Relaxed surfaces of Si3As2I3 (P-3)

Miller indices refer to the conventional cell with roughly a = 7.3 Å, c = 22.7 Å. A slab's termination, or an adsorbate's site, needn't be the most stable one. Unless it was free, the lattice is the bulk crystal's, which may come from another functional.

A (0001) slab (8 As, 12 I and 12 Si atoms), relaxed in r2SCAN+rVV10 with the first 8 atoms held:
32
Lattice="7.2363 0 0 -3.6182 6.2668 0 0 0 33.2255" pbc="T T F"
I 2.474 0.078 15.101
I 5.932 2.104 15.101
I 2.448 4.085 15.101
Si 3.618 2.089 15.84
Si 3.618 2.089 18.163
I 4.822 0.096 18.869
I 1.29 2.043 18.869
I 4.742 4.128 18.869
As 5.423 1.039 6.912
As 1.806 1.05 6.912
As 0 4.178 6.922
As 3.625 4.177 6.912
Si 0 0 8
Si 3.611 0.003 8.005
Si 1.815 3.138 8.005
Si 5.428 3.126 8.005
Si 0 0 10.324
Si 3.605 0.004 10.329
Si 1.819 3.142 10.329
Si 5.43 3.12 10.329
As 0.016 2.089 11.412
As 3.618 2.089 11.43
As -1.818 5.209 11.412
As 1.801 5.237 11.412
I -1.127 2.137 22.438
I 2.331 4.222 22.438
I -1.204 6.175 22.438
Si 0 4.178 23.175
Si 0 4.178 25.512
I 1.175 2.167 26.25
I -2.329 4.166 26.25
I 1.154 6.201 26.25

A (0001) slab (8 As, 12 I and 12 Si atoms), relaxed in r2SCAN+rVV10:
32
Lattice="7.2363 0 0 -3.6182 6.2668 0 0 0 33.2641" pbc="T T F"
I -1.161 2.157 6.854
I 2.331 4.183 6.854
I -1.17 6.194 6.854
Si 0 4.178 7.586
Si 0 4.178 9.923
I 1.171 2.172 10.681
I -2.322 4.167 10.681
I 1.152 6.194 10.681
As 1.814 1.037 14.383
As 5.432 1.053 14.383
As 0 4.178 14.375
As 3.609 4.178 14.383
Si 0 0 15.47
Si -1.811 3.139 15.47
Si 1.805 3.129 15.47
Si 0.006 6.265 15.47
Si 0 0 17.794
Si 3.612 0.002 17.794
Si 1.813 3.138 17.794
Si 5.429 3.128 17.794
As 0.009 2.089 18.881
As 3.618 2.089 18.889
As -1.813 5.214 18.881
As 1.804 5.23 18.881
I 2.467 0.072 22.583
I 5.94 2.1 22.583
I 2.448 4.094 22.583
Si 3.618 2.089 23.341
Si 3.618 2.089 25.678
I 4.788 0.073 26.41
I 1.287 2.084 26.41
I 4.779 4.11 26.41

A (0001) slab (16 As, 24 I and 24 Si atoms), relaxed in r2SCAN+rVV10 with the first 32 atoms held:
64
Lattice="7.2363 0 0 -3.6182 6.2668 0 0 0 55.6963" pbc="T T F"
Si 0 0 17.786
Si 3.609 0.002 17.786
Si 1.815 3.141 17.786
Si 5.43 3.124 17.786
As 0.015 2.089 18.86
As 3.618 2.089 18.869
As -1.816 5.21 18.86
As 1.801 5.235 18.86
I 2.474 0.078 22.356
I 5.932 2.104 22.356
I 2.448 4.085 22.356
Si 3.618 2.089 23.095
Si 3.618 2.089 25.418
I 4.822 0.096 26.124
I 1.29 2.043 26.124
I 4.742 4.128 26.124
I -1.124 2.139 29.572
I 2.328 4.224 29.572
I -1.204 6.171 29.572
Si 0 4.178 30.278
Si 0 4.178 32.601
I 1.17 2.181 33.34
I -2.314 4.163 33.34
I 1.144 6.189 33.34
As 1.817 1.032 36.836
As 5.434 1.057 36.836
As 0 4.178 36.827
As 3.604 4.177 36.836
Si 0 0 37.91
Si -1.812 3.142 37.91
Si 1.803 3.126 37.91
Si 0.009 6.265 37.91
I -1.163 2.157 6.844
I 2.332 4.181 6.844
I -1.168 6.196 6.844
Si 0 4.178 7.576
Si 0 4.178 9.912
I 1.169 2.171 10.669
I -2.323 4.169 10.669
I 1.153 6.194 10.669
As 1.813 1.039 14.375
As 5.43 1.05 14.375
As 0 4.178 14.367
As 3.612 4.178 14.375
Si 0 0 15.462
Si -1.809 3.137 15.461
Si 1.806 3.132 15.461
Si 0.003 6.265 15.461
Si 0 0 40.235
Si 3.615 0.002 40.235
Si 1.812 3.135 40.235
Si 5.427 3.13 40.235
As 0.007 2.089 41.321
As 3.618 2.089 41.33
As -1.812 5.217 41.321
As 1.806 5.228 41.321
I 2.465 0.073 45.027
I 5.941 2.098 45.027
I 2.449 4.096 45.027
Si 3.618 2.089 45.784
Si 3.618 2.089 48.121
I 4.786 0.071 48.852
I 1.287 2.086 48.852
I 4.781 4.11 48.852
